Relaxed structures: P21/c MoO2(010) on Cmcm NiB(010)

3 cells of MoO2(010) on 10 of NiB(010), with [001] along [100]; the film is strained by +3.5% and +2.8% in the plane and −4.1% along its normal. The learned potential PET-MAD placed the film on the substrate, for up to three pairs of terminations. DFT then relaxed up to 6 Å on each side of the interface, with the rest of the substrate held and the rest of the film rigid, and the same atoms of each slab alone.

The interface (60 B, 30 Mo, 60 Ni and 60 O atoms), relaxed in r2SCAN+rVV10:
210
Lattice="-5.8159 0 0 -2.9079 -14.795 0 0 0 35.84" pbc="T T F"
Ni -5.814 -14.054 6.754
Ni -2.906 -14.054 6.754
Ni -5.814 -11.095 6.754
Ni -2.906 -11.095 6.754
Ni -5.814 -8.136 6.754
Ni -2.906 -8.136 6.754
Ni -5.814 -5.177 6.754
Ni -2.906 -5.177 6.754
Ni -5.814 -2.218 6.754
Ni -2.906 -2.218 6.754
B -7.269 -12.575 7.165
B -4.361 -12.575 7.165
B -7.269 -9.616 7.165
B -4.361 -9.616 7.165
B -4.362 -6.657 7.165
B -1.453 -6.657 7.165
B -4.362 -3.698 7.165
B -1.454 -3.698 7.165
B -4.362 -0.739 7.165
B -1.454 -0.739 7.165
B -7.269 -14.054 8.193
B -4.361 -14.054 8.193
B -7.269 -11.095 8.193
B -4.361 -11.095 8.193
B -7.269 -8.136 8.193
B -4.361 -8.136 8.193
B -4.361 -5.177 8.193
B -1.453 -5.177 8.193
B -4.361 -2.218 8.193
B -1.453 -2.218 8.193
Ni -5.817 -12.575 8.802
Ni -2.91 -12.575 8.802
Ni -5.817 -9.616 8.802
Ni -2.91 -9.616 8.802
Ni -5.817 -6.657 8.802
Ni -2.91 -6.657 8.802
Ni -5.817 -3.698 8.802
Ni -2.91 -3.698 8.802
Ni -5.817 -0.739 8.802
Ni -2.91 -0.739 8.802
Ni -7.272 -14.055 10.29
Ni -4.364 -14.055 10.29
Ni -7.272 -11.096 10.29
Ni -4.364 -11.096 10.29
Ni -7.272 -8.137 10.29
Ni -4.364 -8.137 10.29
Ni -4.364 -5.178 10.29
Ni -1.456 -5.178 10.29
Ni -4.364 -2.219 10.29
Ni -1.456 -2.219 10.29
B -5.816 -12.576 10.852
B -2.908 -12.576 10.852
B -5.816 -9.617 10.852
B -2.908 -9.617 10.852
B -5.816 -6.658 10.852
B -2.908 -6.658 10.852
B -5.816 -3.699 10.852
B -2.908 -3.699 10.852
B -5.816 -0.74 10.852
B -2.908 -0.74 10.852
B -2.921 -14.066 11.844
B -5.812 -11.1 11.832
B -2.908 -11.108 11.842
B -5.816 -8.132 11.833
B -2.903 -8.129 11.844
B -2.899 -5.169 11.849
B -5.816 -14.067 11.863
B -5.825 -5.171 11.865
B -5.829 -2.217 11.883
B -2.909 -2.223 11.88
Ni -7.268 -12.599 12.429
Ni -4.369 -12.594 12.414
Ni -7.273 -9.622 12.392
Ni -4.342 -9.613 12.408
Ni -4.363 -6.646 12.428
Ni -1.45 -6.636 12.425
Ni -4.379 -3.683 12.432
Ni -1.446 -3.653 12.449
Ni -4.375 -0.764 12.44
Ni -1.473 -0.787 12.452
Ni -5.781 -14.074 13.939
Ni -2.981 -14.084 13.887
Ni -5.772 -11.089 13.858
Ni -2.924 -11.135 13.901
Ni -5.835 -8.13 13.864
Ni -2.865 -8.123 13.894
Ni -5.878 -5.169 13.946
Ni -2.865 -5.156 13.884
Ni -2.886 -2.214 14.025
Ni -5.888 -2.216 14.055
B -7.247 -9.588 14.407
B -7.26 -12.569 14.514
B -4.36 -12.602 14.518
B -4.309 -9.67 14.486
B -4.336 -6.689 14.496
B -4.38 -3.68 14.473
B -4.412 -0.775 14.493
B -1.425 -6.659 14.566
B -1.482 -0.765 14.726
B -1.405 -3.656 14.768
B -7.215 -11.069 15.345
B -4.348 -8.207 15.346
B -7.365 -14.013 15.373
B -4.311 -5.239 15.369
B -4.333 -11.089 15.507
B -7.241 -8.158 15.546
B -4.344 -14.048 15.589
B -1.487 -5.19 15.573
B -4.35 -2.251 15.578
Ni -5.826 -9.611 15.929
Ni -2.746 -9.627 15.924
B -1.53 -2.194 15.919
Ni -5.726 -12.409 16.012
Ni -2.845 -6.653 16.046
Ni -3.008 -3.862 16.005
Ni -3.144 -0.592 16.045
Ni -2.979 -12.591 16.106
Ni -5.768 -6.932 16.087
Ni -5.545 -3.92 16.095
Ni -5.708 -0.58 16.1
O -1.299 -2.092 17.332
O -7.372 -12.109 17.486
O -4.365 -6.959 17.575
O -3.262 -9.756 17.724
O -6.107 -4.717 17.75
O -6.026 -14.626 17.779
Mo -4.931 -8.704 18.387
Mo -1.977 -3.872 18.419
Mo -7.821 -13.763 18.453
Mo -3.093 -1.631 18.529
Mo -3.147 -11.469 18.615
Mo -6.034 -6.474 18.636
O -4.931 -10.779 19.299
O -2.031 -5.796 19.313
O -4.865 -0.93 19.33
O -3.657 -13.237 19.434
O -6.581 -8.249 19.379
O -3.623 -3.344 19.404
O -6.564 -13.236 19.824
O -3.646 -8.302 19.805
O -0.701 -3.307 19.788
O -7.77 -10.761 19.901
O -4.854 -5.801 19.947
O -1.923 -0.89 19.88
Mo -4.922 -13.805 20.837
Mo -6.048 -11.56 20.769
Mo -2.016 -8.854 20.834
Mo -3.15 -6.63 20.787
Mo -6.038 -1.68 20.769
Mo -4.907 -3.905 20.851
O -3.207 -14.607 21.747
O -6.11 -9.673 21.729
O -3.207 -4.738 21.747
O -4.463 -12.152 21.84
O -1.545 -7.217 21.835
O -4.447 -2.275 21.849
O -7.36 -12.131 22.112
O -4.449 -7.201 22.116
O -1.544 -2.269 22.11
O -6.128 -14.633 22.195
O -3.213 -9.69 22.191
O -6.121 -4.75 22.188
Mo -7.817 -13.794 23.095
Mo -4.909 -8.863 23.095
Mo -2.001 -3.931 23.095
Mo -3.125 -11.536 23.179
Mo -6.033 -6.604 23.179
Mo -3.125 -1.673 23.179
O -4.802 -10.694 24.136
O -1.894 -5.762 24.136
O -4.802 -0.831 24.136
O -3.536 -13.175 24.223
O -6.444 -8.243 24.223
O -3.536 -3.311 24.223
O -6.465 -13.175 24.406
O -3.557 -8.244 24.406
O -6.465 -3.312 24.406
O -7.711 -10.705 24.524
O -4.803 -5.773 24.524
O -1.895 -0.841 24.524
Mo -6.046 -11.541 25.417
Mo -3.138 -6.609 25.417
Mo -6.046 -1.678 25.417
Mo -4.89 -13.775 25.474
Mo -1.982 -8.843 25.474
Mo -4.89 -3.911 25.474
O -3.246 -14.624 26.502
O -6.154 -9.692 26.502
O -3.246 -4.76 26.502
O -4.493 -12.164 26.59
O -1.585 -7.233 26.59
O -4.493 -2.301 26.59
O -7.366 -12.155 26.828
O -4.458 -7.224 26.828
O -1.55 -2.292 26.828
O -6.057 -14.584 26.914
O -3.149 -9.652 26.914
O -6.057 -4.72 26.914
Mo -7.808 -13.907 27.694
Mo -4.9 -8.975 27.694
Mo -1.992 -4.043 27.694
Mo -3.204 -11.561 27.806
Mo -6.112 -6.63 27.806
Mo -3.204 -1.698 27.806
O -4.503 -10.498 28.797
O -1.595 -5.567 28.797
O -4.503 -0.635 28.797
O -2.608 -12.79 29.127
O -5.516 -7.858 29.127
O -2.608 -2.926 29.127

The strained slab of P21/c MoO2(010) alone (30 Mo and 60 O atoms), relaxed in r2SCAN+rVV10:
90
Lattice="-5.8159 0 0 -2.9079 -14.795 0 0 0 25.6" pbc="T T F"
O -8.202 -12.513 6.905
O -5.294 -7.582 6.905
O -2.386 -2.65 6.905
O -3.672 -10.026 6.971
O -6.581 -5.095 6.971
O -3.672 -0.163 6.971
Mo -7.721 -13.907 8.164
Mo -3.204 -11.418 8.235
Mo -4.813 -8.975 8.164
Mo -6.112 -6.486 8.235
Mo -1.905 -4.044 8.164
Mo -3.204 -1.555 8.235
O -4.985 -10.837 8.934
O -2.077 -5.905 8.934
O -4.985 -0.973 8.934
O -3.651 -13.214 8.959
O -6.559 -8.282 8.959
O -3.651 -3.351 8.959
O -6.502 -13.242 9.369
O -7.769 -10.707 9.439
O -3.594 -8.311 9.369
O -4.861 -5.775 9.439
O -0.686 -3.379 9.369
O -1.953 -0.844 9.439
Mo -4.904 -13.795 10.505
Mo -6.077 -11.599 10.463
Mo -1.996 -8.863 10.505
Mo -3.169 -6.668 10.463
Mo -4.904 -3.931 10.505
Mo -6.077 -1.736 10.463
O -3.21 -14.622 11.372
O -6.118 -9.69 11.372
O -3.211 -4.759 11.372
O -4.467 -12.16 11.499
O -1.559 -7.228 11.499
O -4.467 -2.296 11.499
O -7.396 -12.153 11.732
O -4.488 -7.221 11.732
O -1.58 -2.29 11.732
O -6.134 -14.629 11.81
O -3.226 -9.698 11.81
O -6.134 -4.766 11.81
Mo -7.826 -13.806 12.753
Mo -3.134 -11.548 12.837
Mo -4.918 -8.874 12.753
Mo -6.042 -6.616 12.837
Mo -2.01 -3.942 12.753
Mo -3.134 -1.684 12.837
O -4.811 -10.706 13.794
O -1.904 -5.774 13.794
O -4.811 -0.842 13.794
O -3.546 -13.186 13.88
O -6.454 -8.255 13.88
O -3.546 -3.323 13.88
O -6.475 -13.187 14.064
O -3.567 -8.255 14.064
O -0.659 -3.324 14.064
O -7.721 -10.716 14.181
O -4.813 -5.785 14.181
O -1.905 -0.853 14.181
Mo -4.899 -13.786 15.132
Mo -6.055 -11.553 15.075
Mo -1.992 -8.855 15.132
Mo -3.147 -6.621 15.075
Mo -4.899 -3.923 15.132
Mo -6.055 -1.689 15.075
O -3.255 -14.635 16.16
O -4.503 -12.176 16.248
O -6.163 -9.704 16.16
O -1.595 -7.244 16.248
O -3.255 -4.772 16.16
O -4.503 -2.313 16.248
O -7.376 -12.167 16.486
O -4.468 -7.235 16.486
O -1.56 -2.304 16.486
O -6.067 -14.595 16.572
O -3.159 -9.664 16.572
O -6.067 -4.732 16.572
Mo -7.817 -13.918 17.352
Mo -4.91 -8.987 17.352
Mo -2.002 -4.055 17.352
Mo -3.214 -11.573 17.463
Mo -6.122 -6.641 17.463
Mo -3.214 -1.709 17.463
O -4.512 -10.51 18.454
O -1.604 -5.578 18.454
O -4.512 -0.646 18.454
O -2.617 -12.801 18.785
O -5.525 -7.87 18.785
O -2.617 -2.938 18.785
